Relaxed point defects in Ag6SiSO8 (I41/amd)

Each is one defect in a periodic cell, named by the atoms that it adds and removes. Nearby atoms may have rearranged, and its site needn't be the most stable one. Unless it was free, the lattice is the bulk crystal's, which may come from another functional.

One Ag vacancy (Ag23O32S4Si4, charge -1), loosely relaxed in r2SCAN:
63
Lattice="-6.9337 -6.9337 0 6.9337 -6.9337 0 3.4669 -3.4669 9.0276" pbc="T T T"
Ag -1.45 -6.909 -0.001
Ag 1.444 -6.922 0.004
Ag 1.449 -3.489 0.003
O 5.59 -8.692 1.335
O -1.352 -8.633 1.333
O 1.357 -8.639 1.343
O 1.367 -1.768 1.337
O 3.428 -10.916 1.409
O -3.515 -6.402 1.411
O 3.511 -6.413 1.413
O 3.522 -3.992 1.404
Ag 0.004 -5.193 1.902
S 3.462 -12.125 2.271
Si -0.001 -8.618 2.275
S 3.485 -5.198 2.269
Si 0.011 -1.772 2.273
Ag -3.462 -8.665 2.533
Ag 3.472 -8.664 2.533
O -2.193 -5.195 3.03
O 2.213 -5.192 3.039
O 2.333 -12.121 3.201
O 6.948 -7.401 3.245
O -0.001 -7.223 3.15
O 4.622 -5.198 3.188
O 0.005 -3.162 3.154
O -0.012 -9.917 3.253
Ag 1.739 -14.173 4.496
Ag -1.737 -10.091 4.504
Ag 1.715 -10.096 4.503
Ag 5.198 -10.119 4.488
Ag -1.753 -7.214 4.483
Ag 1.74 -7.208 4.484
Ag 5.217 -7.232 4.491
Ag 1.756 -3.182 4.488
O 3.456 -14.247 5.841
O 3.457 -10.03 5.829
O 3.479 -7.308 5.824
O 1.214 -12.151 5.929
O 5.718 -12.152 5.901
O -1.211 -12.123 5.918
O -3.454 -10.028 5.851
O 1.206 -5.185 5.901
Ag -0.025 -8.665 6.458
Ag 6.952 -8.666 6.455
Si 3.465 -8.667 6.749
Si 3.465 -15.601 6.779
S -0.002 -12.139 6.768
S -0.005 -5.2 6.751
Ag 3.459 -12.13 7.064
Ag 3.476 -5.209 7.06
O -0.02 -13.347 7.624
O 0.01 -10.926 7.62
O 6.912 -10.921 7.6
O 0.01 -6.41 7.604
O 2.108 -15.611 7.704
O -2.117 -8.653 7.712
O 2.103 -8.656 7.67
O 4.822 -8.675 7.679
Ag 2.042 -13.824 9.007
Ag 4.886 -13.815 9.012
Ag -2.041 -10.445 9.009
Ag 8.98 -10.45 9.009
Ag 2.025 -6.939 9.024

One Si vacancy (Ag24O32S4Si3, charge -2, atomic moments summing to 1.9 μB), loosely relaxed in r2SCAN:
63
Lattice="-6.9337 -6.9337 0 6.9337 -6.9337 0 3.4669 -3.4669 9.0276" pbc="T T T"
Ag 1.415 -10.354 0.019
Ag 1.384 -6.978 0.004
Ag -5.5 -6.923 0.034
Ag 5.515 -6.896 0.035
Ag -1.437 -3.48 0.022
Ag 1.414 -3.497 0.037
O -1.591 -8.669 1.088
O 1.662 -8.652 1.076
O 5.589 -8.663 1.334
O 3.485 -10.913 1.399
O -3.463 -6.383 1.388
O 3.474 -6.402 1.393
O 3.464 -3.999 1.387
O 1.371 -1.739 1.351
Ag 0.002 -11.964 1.985
Ag 0.007 -5.349 1.977
S 3.47 -5.198 2.249
Si 6.941 -8.662 2.267
S -3.452 -5.186 2.252
Ag -3.285 -8.666 2.532
Ag 3.329 -8.658 2.546
O 2.285 -12.122 3.12
O -2.245 -5.183 3.104
O 2.268 -5.197 3.11
O 4.671 -5.205 3.109
O 6.936 -7.298 3.186
O 0.001 -3.082 3.2
O 0.006 -10.264 3.418
O 0.022 -7.037 3.423
Ag 1.773 -14.166 4.478
Ag -1.697 -10.067 4.509
Ag 1.674 -10.055 4.511
Ag 5.169 -10.096 4.489
Ag 1.684 -7.292 4.516
Ag 5.147 -7.25 4.468
Ag -1.686 -7.249 4.501
Ag 1.788 -3.148 4.477
O 3.514 -14.236 5.824
O 3.415 -10.047 5.823
O 3.413 -7.349 5.845
O -1.286 -12.225 5.901
O 1.141 -12.219 5.926
O 5.768 -12.055 5.937
O -3.422 -10.002 5.858
O 1.262 -5.126 5.902
Ag -0.015 -8.68 6.433
Ag 6.93 -8.673 6.46
Si 3.497 -15.575 6.779
S -0.077 -12.212 6.759
S 6.989 -12.072 6.765
Si 3.419 -8.704 6.775
Ag 3.464 -12.147 7.123
Ag 3.46 -5.201 7.082
O -0.097 -13.428 7.61
O -0.095 -11.001 7.602
O 7.004 -10.861 7.623
O 0.075 -6.355 7.599
O 2.133 -15.564 7.697
O 2.073 -8.712 7.722
O 4.771 -8.71 7.71
O -2.102 -8.631 7.742
Ag 2.073 -13.827 9.022
Ag 2.064 -10.458 9.025

One Si vacancy (Ag24O32S4Si3, charge -1, atomic moments summing to 2.9 μB), loosely relaxed in r2SCAN:
63
Lattice="-6.9337 -6.9337 0 6.9337 -6.9337 0 3.4669 -3.4669 9.0276" pbc="T T T"
Ag 1.407 -10.344 0.009
Ag -1.394 -6.997 0.007
Ag -5.501 -6.926 0.031
Ag 5.506 -6.908 0.022
Ag -1.436 -3.474 0.017
Ag 1.42 -3.495 0.03
O -1.592 -8.674 1.098
O 1.634 -8.653 1.091
O 5.585 -8.662 1.331
O 1.369 -1.742 1.345
O 3.482 -10.914 1.401
O -3.46 -6.388 1.384
O 3.467 -6.397 1.386
O 3.471 -3.991 1.389
Ag 0.003 -11.962 2.006
Ag 0.011 -5.353 2.007
S 3.469 -5.194 2.246
Si 6.938 -8.662 2.265
S -3.452 -5.19 2.251
Ag -3.309 -8.665 2.511
Ag 3.335 -8.657 2.513
O 2.283 -12.126 3.119
O -2.242 -5.198 3.103
O 2.263 -5.195 3.105
O 4.671 -5.195 3.11
O 6.934 -7.295 3.18
O -0.002 -3.084 3.197
O -0.011 -10.261 3.415
O 0.01 -7.049 3.428
Ag 1.76 -14.166 4.484
Ag 1.668 -10.052 4.515
Ag 5.174 -10.097 4.492
Ag -1.683 -10.046 4.528
Ag -1.676 -7.279 4.518
Ag 1.679 -7.293 4.53
Ag 5.159 -7.243 4.479
Ag 1.775 -3.153 4.486
O 3.516 -14.243 5.813
O -3.418 -9.999 5.847
O 3.412 -10.041 5.815
O 3.415 -7.351 5.841
O -1.266 -12.19 5.904
O 1.161 -12.191 5.921
O 5.758 -12.09 5.918
O 1.253 -5.153 5.898
Ag -0.007 -8.678 6.479
Ag 6.931 -8.671 6.466
Si 3.495 -15.577 6.78
S -0.055 -12.187 6.76
Si 3.428 -8.703 6.779
S 0.042 -5.16 6.756
Ag 3.463 -12.142 7.09
Ag 3.462 -5.202 7.075
O -0.068 -13.404 7.608
O -0.066 -10.977 7.61
O 6.983 -10.878 7.607
O 0.055 -6.372 7.601
O 2.136 -15.562 7.705
O 2.087 -8.717 7.736
O 4.779 -8.713 7.716
O -2.104 -8.626 7.744
Ag 2.076 -13.818 9.019
Ag 4.846 -10.456 9.021

One Si vacancy (Ag24O32S4Si3, charge -3, atomic moments summing to 1 μB), loosely relaxed in r2SCAN:
63
Lattice="-6.9337 -6.9337 0 6.9337 -6.9337 0 3.4669 -3.4669 9.0276" pbc="T T T"
Ag 1.393 -10.329 0.013
Ag -1.4 -7.019 0.013
Ag -5.496 -6.915 0.029
Ag 5.518 -6.883 0.044
Ag -1.439 -3.489 0.025
Ag 1.411 -3.511 0.047
O -1.616 -8.703 1.137
O 1.673 -8.635 1.098
O 5.591 -8.674 1.339
O 3.474 -10.916 1.39
O -3.447 -6.385 1.375
O 3.503 -6.406 1.417
O 3.447 -4.003 1.393
O 1.372 -1.719 1.357
Ag -0.005 -11.989 1.947
Ag 0.01 -5.346 1.945
S -3.455 -5.188 2.24
Si 6.941 -8.662 2.272
S 3.469 -5.196 2.264
Ag -3.297 -8.659 2.562
Ag 3.302 -8.66 2.57
O 2.276 -12.154 3.096
O -2.255 -5.165 3.1
O 2.263 -5.195 3.114
O 4.663 -5.182 3.13
O 6.921 -7.303 3.196
O 0.018 -3.083 3.199
O 0.012 -10.299 3.365
O -0.011 -7.006 3.392
Ag 1.781 -14.163 4.472
Ag 1.674 -10.085 4.501
Ag 5.163 -10.103 4.482
Ag -1.663 -10.042 4.494
Ag -1.682 -7.255 4.503
Ag 1.665 -7.273 4.513
Ag 5.12 -7.256 4.464
Ag 1.806 -3.145 4.476
O 3.521 -14.228 5.824
O 3.408 -10.053 5.824
O 1.135 -12.255 5.944
O -1.29 -12.244 5.896
O -3.404 -9.997 5.856
O 3.406 -7.347 5.858
O 1.276 -5.086 5.903
O 5.783 -12.021 5.956
Ag 0.001 -8.682 6.406
Ag 6.924 -8.675 6.452
S -0.09 -12.228 6.763
S 7.01 -12.052 6.773
Si 3.414 -8.71 6.774
Si -3.426 -8.635 6.774
Ag 3.464 -12.138 7.146
Ag 3.462 -5.203 7.082
O -0.122 -13.434 7.627
O -0.11 -11.008 7.592
O 7.038 -10.854 7.647
O 0.104 -6.346 7.586
O 2.132 -15.563 7.674
O 2.078 -8.715 7.735
O 4.783 -8.713 7.684
O -2.098 -8.628 7.744
Ag 2.067 -13.833 9.021
Ag 4.856 -10.433 9.019

One interstitial O atom (Ag24O33S4Si4, charge -2), loosely relaxed in r2SCAN:
65
Lattice="-6.9337 -6.9337 0 6.9337 -6.9337 0 3.4669 -3.4669 9.0276" pbc="T T T"
Ag -1.445 -6.9 0.018
Ag 1.452 -6.886 0.009
Ag -1.44 -3.513 0.037
Ag 1.426 -3.511 0.052
O 6.894 -6.929 1.13
O 3.363 -11.005 1.33
O -1.35 -8.615 1.34
O 1.382 -8.621 1.341
O 3.506 -6.448 1.405
O 3.578 -4.04 1.358
O 5.467 -8.938 1.522
O -3.508 -6.476 1.457
O 1.435 -1.989 1.504
Ag 0.007 -5.014 2.004
Ag 0.01 -11.97 2.061
Si 0.016 -8.631 2.243
Si 6.919 -8.487 2.209
S -3.467 -5.225 2.241
S 3.477 -5.224 2.233
Ag -3.497 -8.696 2.572
Ag 3.483 -8.692 2.56
O -2.183 -5.166 2.986
O 2.2 -5.189 2.989
O 2.362 -12.123 3.218
O 0.002 -10.001 3.156
O 0.028 -7.285 3.178
O 4.587 -5.221 3.203
O 0.003 -2.999 3.272
O 6.929 -7.372 3.462
Ag -1.714 -7.196 4.433
Ag 1.766 -14.151 4.548
Ag -1.777 -10.06 4.479
Ag 1.755 -10.085 4.486
Ag 5.222 -10.04 4.499
Ag 1.762 -7.221 4.468
Ag 1.739 -3.091 4.496
Ag 5.137 -7.238 4.564
O 3.537 -14.156 5.74
O -1.157 -12.067 5.813
O -3.476 -9.951 5.846
O 3.482 -10.004 5.835
O 1.158 -5.201 5.774
O 5.679 -12.108 5.911
O 3.404 -7.28 5.881
O 1.255 -12.033 5.958
Ag -0.028 -8.611 6.424
Ag 6.968 -8.6 6.412
Si 3.491 -15.484 6.728
S -0.003 -12.081 6.726
S -0.001 -5.188 6.682
Si 3.449 -8.661 6.774
Ag 3.464 -5.21 7.033
Ag 3.481 -12.101 7.087
O 6.969 -10.882 7.516
O 2.116 -15.396 7.602
O -0.047 -13.286 7.568
O -0.047 -10.867 7.595
O -2.065 -8.519 7.603
O 0.046 -6.368 7.562
O 2.079 -8.688 7.679
O 4.813 -8.641 7.686
Ag 8.816 -10.644 8.738
Ag -1.926 -10.639 8.779
Ag 2.062 -13.763 8.977
Ag 4.898 -13.778 8.966

One interstitial O atom (Ag24O33S4Si4, charge -1, atomic moments summing to 1 μB), loosely relaxed in r2SCAN:
65
Lattice="-6.9337 -6.9337 0 6.9337 -6.9337 0 3.4669 -3.4669 9.0276" pbc="T T T"
Ag -1.429 -6.905 0.018
Ag 1.442 -6.894 0.009
Ag -1.446 -3.522 0.036
Ag 1.427 -3.507 0.042
O -0.029 -13.834 1.001
O -1.346 -8.631 1.333
O 1.378 -8.631 1.333
O 3.392 -10.992 1.355
O 5.468 -8.833 1.431
O 3.484 -6.43 1.424
O 3.545 -4.017 1.379
O 1.448 -1.87 1.407
O -3.476 -6.468 1.478
Ag 0.005 -5.072 1.982
Ag 0.004 -11.974 2.071
Si 0.016 -8.642 2.245
Si 6.924 -8.45 2.164
S -3.447 -5.216 2.266
S 3.456 -5.204 2.253
Ag -3.473 -8.696 2.581
Ag 3.47 -8.688 2.562
O -2.169 -5.159 3.02
O 2.181 -5.177 3.013
O 0.014 -2.973 3.147
O 2.368 -12.123 3.227
O 0.007 -10.008 3.167
O 0.018 -7.301 3.191
O 4.576 -5.203 3.211
O 6.934 -7.33 3.402
Ag 1.764 -14.161 4.546
Ag -1.773 -10.076 4.499
Ag 1.759 -10.082 4.497
Ag 5.256 -10.037 4.46
Ag -1.718 -7.216 4.46
Ag 1.759 -7.219 4.484
Ag 1.706 -3.102 4.465
Ag 5.154 -7.232 4.554
O 3.528 -14.208 5.776
O -1.163 -12.073 5.842
O 3.504 -9.993 5.815
O 1.155 -5.189 5.791
O 5.672 -12.103 5.903
O -3.507 -9.998 5.852
O 3.426 -7.27 5.878
O 1.257 -12.057 5.957
Ag -0.018 -8.621 6.433
Ag 6.952 -8.605 6.412
Si 3.472 -15.544 6.748
S 0.007 -12.099 6.736
S -0.015 -5.192 6.684
Si 3.463 -8.656 6.765
Ag 3.451 -5.186 7.045
Ag 3.484 -12.103 7.071
O 6.943 -10.891 7.531
O 2.101 -15.464 7.636
O -0.039 -13.299 7.585
O -0.019 -10.879 7.606
O -2.085 -8.608 7.639
O 0.025 -6.379 7.558
O 2.094 -8.686 7.676
O 4.821 -8.644 7.691
Ag 8.708 -10.59 8.806
Ag -1.813 -10.581 8.854
Ag 2.056 -13.785 8.979
Ag 4.898 -13.814 8.976

One interstitial Ag atom (Ag25O32S4Si4, charge +1), loosely relaxed in r2SCAN:
65
Lattice="-6.9337 -6.9337 0 6.9337 -6.9337 0 3.4669 -3.4669 9.0276" pbc="T T T"
Ag 1.471 -6.877 0.01
Ag 0.524 -12.15 0.933
O 3.44 -10.932 1.297
O -1.319 -8.678 1.3
O 5.625 -8.658 1.308
O -3.496 -6.419 1.306
O 1.395 -8.56 1.404
O 3.585 -3.988 1.445
O 1.404 -1.843 1.388
O 3.58 -6.402 1.451
Ag -0.11 -5.189 1.86
S -3.469 -5.205 2.153
Si 0.004 -8.604 2.27
S 3.378 -5.192 2.279
Si 0.021 -1.789 2.27
Ag -3.43 -8.67 2.522
Ag 3.501 -8.664 2.512
O 2.007 -5.188 2.838
O 2.274 -12.137 3.039
O -2.246 -5.2 2.988
O 6.986 -7.399 3.25
O -0.073 -7.252 3.19
O -0.049 -3.135 3.201
O 0.008 -9.928 3.251
Ag -0.244 -12.135 3.434
O 4.316 -5.191 3.424
Ag 1.86 -14.242 4.496
Ag 5.17 -10.148 4.48
Ag 1.814 -10.034 4.479
Ag 5.136 -7.379 4.521
Ag -1.762 -7.179 4.504
Ag 1.705 -7.187 4.468
Ag 1.75 -3.198 4.478
Ag -1.795 -9.97 4.554
O -1.081 -12.208 5.771
O 3.495 -10.017 5.833
O 3.404 -7.309 5.844
O 1.212 -5.163 5.802
O 3.529 -14.26 5.888
O 1.336 -12.181 5.863
O 5.723 -12.105 5.881
O -3.49 -10.049 5.905
Ag 0.012 -8.652 6.468
Ag 6.959 -8.688 6.47
S 0.096 -12.186 6.672
S 0.029 -5.167 6.683
Si -3.436 -8.682 6.818
Si 3.457 -8.665 6.771
Ag 3.473 -12.077 7.037
Ag 3.448 -5.255 6.964
O 0.063 -10.944 7.483
O 0.071 -6.401 7.515
O 0.06 -13.368 7.554
O 6.982 -10.912 7.564
O 2.13 -15.584 7.739
O 2.102 -8.699 7.696
O 4.835 -8.643 7.669
O -2.084 -8.702 7.761
Ag 5.084 -13.495 8.808
Ag -1.861 -10.802 8.781
Ag 2.063 -13.821 8.995
Ag 8.982 -10.451 8.987
Ag 2.042 -10.426 9.002
Ag 4.926 -6.967 9.025
Ag 2.041 -6.922 8.99

One interstitial S atom (Ag24O32S5Si4, charge +2), loosely relaxed in r2SCAN:
65
Lattice="-6.9337 -6.9337 0 6.9337 -6.9337 0 3.4669 -3.4669 9.0276" pbc="T T T"
Ag -4.758 -7.825 0.011
Ag 1.455 -6.887 0.04
S 0.58 -13.068 0.105
Ag 1.401 -3.733 0.144
Ag -1.459 -3.544 0.057
O 3.386 -11.042 1.325
O -1.306 -8.591 1.331
O 5.545 -8.853 1.405
O 3.565 -6.39 1.395
O 3.568 -3.969 1.377
O 1.411 -8.524 1.457
O -3.372 -6.515 1.56
O 1.339 -2.111 1.569
Ag -0.021 -11.848 2.031
Ag -0.03 -5.216 2.045
S 3.551 -5.177 2.24
S 3.461 -12.159 2.286
Si 0.009 -8.572 2.309
Si -0.073 -1.896 2.372
Ag 3.493 -8.663 2.541
Ag -3.4 -8.743 2.631
O 2.324 -5.171 3.073
O 4.743 -5.162 3.123
O -2.261 -5.088 3.135
O 2.261 -12.154 3.153
O -0.028 -9.93 3.244
O 6.891 -7.41 3.187
O -0.008 -7.234 3.259
O -0.111 -3.19 3.391
Ag 1.734 -14.172 4.41
Ag 1.746 -10.063 4.461
Ag -1.714 -7.177 4.503
Ag 1.819 -7.157 4.48
Ag 5.185 -7.249 4.471
Ag 1.694 -3.211 4.546
Ag 5.095 -10.09 4.569
Ag -1.798 -10.044 4.56
O 3.523 -14.177 5.747
O -1.174 -12.123 5.713
O 3.399 -9.984 5.826
O 1.245 -12.192 5.863
O 5.682 -12.041 5.949
O -3.557 -9.97 5.877
O 3.519 -7.262 5.859
O 1.173 -5.237 5.936
Ag 0.079 -8.562 6.326
Ag 6.821 -8.634 6.408
S -0.007 -12.03 6.607
Si 3.225 -15.482 6.662
Si 3.467 -8.634 6.765
S -0.039 -5.26 6.777
Ag 3.44 -12.069 7.047
Ag 3.485 -5.207 7.085
O -0.009 -10.667 7.259
O 1.834 -15.313 7.467
O -0.104 -6.554 7.513
O -0.13 -13.032 7.693
O 4.851 -8.713 7.652
O 2.134 -8.629 7.715
O 6.946 -11.087 7.767
O -2.483 -8.579 7.857
Ag 1.983 -13.679 8.915
Ag 8.815 -10.519 8.874
Ag 4.922 -13.59 9.017
Ag 2.058 -10.358 9.021

One interstitial S atom (Ag24O32S5Si4, charge +1, atomic moments summing to 0.9 μB), loosely relaxed in r2SCAN:
65
Lattice="-6.9337 -6.9337 0 6.9337 -6.9337 0 3.4669 -3.4669 9.0276" pbc="T T T"
Ag -1.416 -6.888 0.002
Ag 1.459 -6.88 0.044
S 0.555 -13.041 0.124
Ag 1.408 -3.726 0.124
Ag -1.461 -3.543 0.052
O 3.365 -11.055 1.305
O -1.304 -8.6 1.334
O 5.546 -8.866 1.416
O 3.579 -6.387 1.389
O 3.576 -3.967 1.375
O 1.418 -8.515 1.467
O -3.392 -6.527 1.551
O 1.349 -2.117 1.573
Ag -0.034 -5.204 2.03
Ag -0.036 -11.842 2.056
S 3.553 -5.174 2.234
Si 0.012 -8.567 2.31
S -3.487 -5.233 2.272
Si -0.065 -1.902 2.374
Ag 3.501 -8.675 2.545
Ag -3.415 -8.739 2.642
O 2.254 -12.158 3.145
O 2.319 -5.174 3.055
O 4.734 -5.156 3.131
O -2.271 -5.091 3.109
O -0.018 -9.918 3.248
O 6.896 -7.406 3.165
O -0.014 -7.22 3.246
O -0.102 -3.197 3.387
Ag 1.723 -14.175 4.43
Ag 1.756 -10.066 4.461
Ag -1.717 -7.171 4.497
Ag 1.828 -7.158 4.466
Ag 5.183 -7.239 4.464
Ag 5.09 -10.095 4.569
Ag -1.806 -10.041 4.567
Ag 1.7 -3.212 4.553
O -1.165 -12.114 5.728
O 3.536 -14.172 5.761
O 3.39 -9.993 5.841
O 1.257 -12.192 5.87
O -3.563 -9.971 5.906
O 3.514 -7.264 5.869
O 1.179 -5.249 5.94
O 5.69 -12.049 5.957
Ag 0.083 -8.565 6.301
Ag 6.813 -8.633 6.379
S 0.005 -12.024 6.614
Si 3.217 -15.475 6.671
Si 3.465 -8.638 6.766
S -0.031 -5.274 6.78
Ag 3.45 -12.064 7.058
Ag 3.488 -5.219 7.093
O 0.012 -10.667 7.27
O 1.818 -15.293 7.457
O -0.098 -6.57 7.51
O 4.855 -8.72 7.64
O -0.113 -13.025 7.7
O 2.131 -8.632 7.714
O 6.951 -11.105 7.773
O -2.496 -8.563 7.866
Ag 1.994 -13.682 8.921
Ag 8.821 -10.55 8.867
Ag 4.931 -13.568 9.009
Ag -1.325 -11.281 9.022

O in place of one Ag atom (Ag23O33S4Si4, charge +1, atomic moments summing to 1.9 μB), loosely relaxed in r2SCAN:
64
Lattice="-6.9337 -6.9337 0 6.9337 -6.9337 0 3.4669 -3.4669 9.0276" pbc="T T T"
Ag -1.414 -10.373 0.004
Ag -1.432 -6.918 0.029
Ag 1.426 -6.929 0.03
Ag -1.454 -3.583 0.019
Ag 1.435 -3.586 0.048
O -0.013 -13.711 1.074
O 5.493 -8.745 1.243
O 1.439 -1.785 1.229
O -1.353 -8.645 1.339
O 1.342 -8.649 1.362
O 3.391 -10.955 1.459
O -3.458 -6.436 1.543
O 3.468 -6.419 1.539
O 3.546 -4.004 1.477
Ag -0.012 -5.12 1.956
Si 6.932 -8.357 2.058
Si -0.014 -8.628 2.296
S 3.49 -12.128 2.359
S 3.433 -5.186 2.365
Ag -3.46 -8.683 2.543
Ag 3.45 -8.687 2.531
O 0.018 -2.903 2.992
O -2.144 -5.129 3.094
O 2.121 -5.133 3.076
O -0.022 -7.232 3.182
O 2.392 -12.136 3.331
O -0.029 -9.919 3.297
O 6.941 -7.32 3.368
O 4.511 -5.195 3.359
Ag 5.289 -10.028 4.391
Ag 1.657 -3.082 4.41
Ag -1.768 -10.071 4.51
Ag 1.723 -10.093 4.487
Ag -1.744 -7.186 4.513
Ag 1.723 -7.208 4.482
Ag 5.196 -7.228 4.525
Ag 1.731 -14.142 4.563
O 3.507 -10.033 5.744
O -3.53 -9.999 5.794
O 3.455 -7.33 5.809
O 3.474 -14.226 5.855
O 1.213 -5.152 5.907
O -1.248 -12.1 5.982
O 1.176 -12.06 6.032
O 5.727 -12.04 5.952
Ag -0.014 -8.647 6.433
Ag 6.928 -8.62 6.447
Si 3.472 -8.706 6.717
Si 3.443 -15.602 6.769
S -0.051 -12.119 6.841
S 0.015 -5.183 6.769
Ag 3.435 -5.224 6.987
Ag 3.466 -12.097 7.067
O 2.109 -8.722 7.647
O 0.011 -6.41 7.593
O 2.083 -15.588 7.7
O -0.054 -13.329 7.686
O -0.077 -10.9 7.729
O 6.979 -10.918 7.68
O -2.121 -8.691 7.693
O 4.82 -8.707 7.667
Ag -1.864 -10.481 8.938
Ag 8.751 -10.492 8.93
Ag 4.88 -13.833 9.013

O in place of one Ag atom (Ag23O33S4Si4, charge -1), relaxed in r2SCAN:
64
Lattice="-6.9337 -6.9337 0 6.9337 -6.9337 0 3.4669 -3.4669 9.0276" pbc="T T T"
Ag -1.429 -6.899 0.041
Ag 1.424 -6.906 0.044
Ag -1.464 -3.562 0.058
Ag 1.446 -3.557 0.075
O 6.915 -6.98 0.895
O 3.356 -10.972 1.407
O 5.427 -8.781 1.361
O -1.356 -8.63 1.358
O 1.345 -8.636 1.375
O 3.574 -4.024 1.423
O 1.494 -1.832 1.358
O -3.475 -6.445 1.52
O 3.472 -6.434 1.505
Ag -0.012 -5.122 1.967
Si 6.927 -8.406 2.076
S 3.458 -12.131 2.324
Si -0.013 -8.607 2.309
S 3.46 -5.194 2.324
Ag -3.446 -8.695 2.605
Ag 3.429 -8.697 2.595
O 2.16 -5.135 3.045
O 0 -2.975 2.994
O -2.185 -5.127 3.061
O -0.019 -7.205 3.177
O 2.351 -12.128 3.278
O -0.029 -9.898 3.298
O 4.553 -5.2 3.294
O 6.944 -7.361 3.361
Ag 5.285 -10.032 4.41
Ag 1.659 -3.1 4.426
Ag -1.773 -10.075 4.539
Ag 1.719 -10.079 4.519
Ag -1.765 -7.182 4.501
Ag 1.742 -7.183 4.492
Ag 5.196 -7.219 4.542
Ag 1.735 -14.152 4.558
O 3.502 -9.998 5.787
O 3.465 -14.226 5.859
O -1.203 -12.085 5.948
O 5.687 -12.067 5.932
O -3.523 -10.014 5.861
O 3.457 -7.278 5.867
O 1.172 -5.145 5.866
O 1.22 -12.069 6.003
Ag -0.029 -8.623 6.431
Ag 6.944 -8.613 6.423
S 6.919 -12.117 6.736
Si 3.471 -8.667 6.748
Si 3.444 -15.588 6.792
S -0.01 -12.108 6.807
Ag 3.468 -12.091 7.082
Ag 3.448 -5.19 7.062
O 6.921 -10.907 7.624
O 0.009 -6.398 7.572
O 2.081 -15.566 7.715
O -0.031 -13.304 7.666
O -0.009 -10.876 7.67
O 2.105 -8.688 7.671
O 4.823 -8.674 7.69
O -2.12 -8.648 7.706
Ag 8.654 -10.559 8.907
Ag -1.751 -10.538 8.927
Ag 2.055 -13.804 9.018
Ag 4.875 -13.803 9.009

O in place of one Ag atom (Ag23O33S4Si4, charge -3), loosely relaxed in r2SCAN:
64
Lattice="-6.9337 -6.9337 0 6.9337 -6.9337 0 3.4669 -3.4669 9.0276" pbc="T T T"
Ag -1.463 -6.964 0.028
Ag -5.564 -6.844 0
Ag -1.422 -3.575 0.038
Ag 1.435 -3.523 0.033
Ag -1.259 -10.689 0.321
O -0.096 -12.474 0.873
O 5.533 -8.83 1.349
O 1.381 -8.681 1.33
O 3.377 -10.963 1.385
O -1.351 -8.627 1.372
O 1.337 -1.877 1.437
O 3.444 -6.463 1.514
O -3.557 -6.441 1.49
O 3.507 -4.052 1.476
Ag 0 -5.205 1.875
S 3.438 -12.132 2.29
Si 0.029 -8.638 2.259
Si -0.06 -1.854 2.291
S 3.416 -5.241 2.353
Ag -3.501 -8.69 2.54
Ag 3.496 -8.717 2.546
O -2.197 -5.172 3.014
O 0.089 -7.235 3.125
O 2.119 -5.198 3.078
O 0.03 -9.934 3.238
O 6.807 -7.469 3.246
O -0.07 -3.22 3.226
O 2.345 -12.078 3.259
O 4.506 -5.248 3.325
Ag 1.602 -14.125 4.407
Ag -1.648 -7.177 4.416
Ag -1.687 -10.093 4.46
Ag 1.706 -10.11 4.539
Ag 5.152 -7.264 4.545
Ag 1.767 -7.221 4.522
Ag 1.709 -3.144 4.49
Ag 5.168 -10.149 4.556
O 3.445 -14.124 5.512
O -3.414 -9.941 5.69
O 3.437 -10.072 5.865
O 3.445 -7.321 5.91
O -1.224 -12.161 6.016
O 1.279 -5.151 5.955
O 1.184 -12.076 6.109
O 5.8 -12.087 6.052
Ag -0.027 -8.677 6.397
Ag 6.916 -8.599 6.433
Si -3.483 -8.509 6.522
Si 3.459 -8.711 6.782
S 0.105 -5.22 6.849
S -0.054 -12.103 6.92
Ag 3.414 -12.26 7.111
Ag 3.493 -5.064 7.169
O 2.033 -15.405 7.305
O -2.097 -8.397 7.371
O 0.144 -6.485 7.604
O -0.127 -10.858 7.732
O 2.103 -8.742 7.707
O 4.843 -8.724 7.67
O -0.042 -13.268 7.814
O 7.072 -11.012 7.799
Ag 4.879 -13.858 8.964
Ag 4.916 -10.453 8.999
Ag 8.934 -10.277 8.966

O in place of one Ag atom (Ag23O33S4Si4, charge -2, atomic moments summing to 1 μB), loosely relaxed in r2SCAN:
64
Lattice="-6.9337 -6.9337 0 6.9337 -6.9337 0 3.4669 -3.4669 9.0276" pbc="T T T"
Ag -1.464 -6.981 0.023
Ag -1.433 -3.543 0.033
Ag 1.439 -3.508 0.051
Ag -1.162 -10.841 0.442
O -0.137 -12.827 0.877
O -1.332 -8.673 1.336
O 1.388 -8.649 1.346
O 3.367 -10.947 1.397
O 5.531 -8.781 1.356
O 1.325 -1.794 1.371
O -3.555 -6.424 1.481
O 3.481 -6.45 1.504
O 3.549 -4.036 1.465
Ag -0.007 -5.197 1.881
S 3.449 -12.121 2.295
Si 0.019 -8.639 2.263
S 3.432 -5.227 2.342
Si -0.044 -1.798 2.281
Ag -3.491 -8.684 2.494
Ag 3.496 -8.704 2.566
O -2.173 -5.163 2.997
O 2.12 -5.187 3.036
O 0.048 -7.242 3.136
O 0.025 -9.944 3.237
O -0.022 -3.181 3.19
O 2.371 -12.087 3.282
O 6.844 -7.45 3.288
O 4.501 -5.235 3.339
Ag 1.637 -14.127 4.446
Ag -1.71 -7.183 4.42
Ag -1.685 -10.084 4.481
Ag 1.71 -10.103 4.535
Ag 5.203 -10.129 4.527
Ag 5.156 -7.257 4.549
Ag 1.755 -7.22 4.499
Ag 1.75 -3.132 4.478
O 3.432 -14.134 5.627
O 3.461 -10.047 5.847
O -3.397 -9.939 5.753
O 3.426 -7.314 5.896
O 1.259 -5.14 5.907
O -1.235 -12.174 6.015
O 5.774 -12.112 5.979
O 1.173 -12.031 6.121
Ag -0.034 -8.676 6.398
Ag 6.915 -8.58 6.436
Si 3.436 -15.462 6.611
Si 3.455 -8.696 6.782
S 0.073 -5.234 6.778
S -0.068 -12.11 6.92
Ag 3.416 -12.177 7.082
Ag 3.485 -5.117 7.122
O 2.026 -15.475 7.42
O -2.132 -8.412 7.514
O 0.125 -6.5 7.537
O 7.008 -11.028 7.737
O -0.177 -10.867 7.749
O 2.103 -8.741 7.716
O 4.835 -8.689 7.68
O -0.031 -13.28 7.8
Ag 4.93 -13.722 8.926
Ag 8.815 -10.387 8.907
Ag 4.909 -10.411 9.018
Ag -2.013 -10.27 8.97
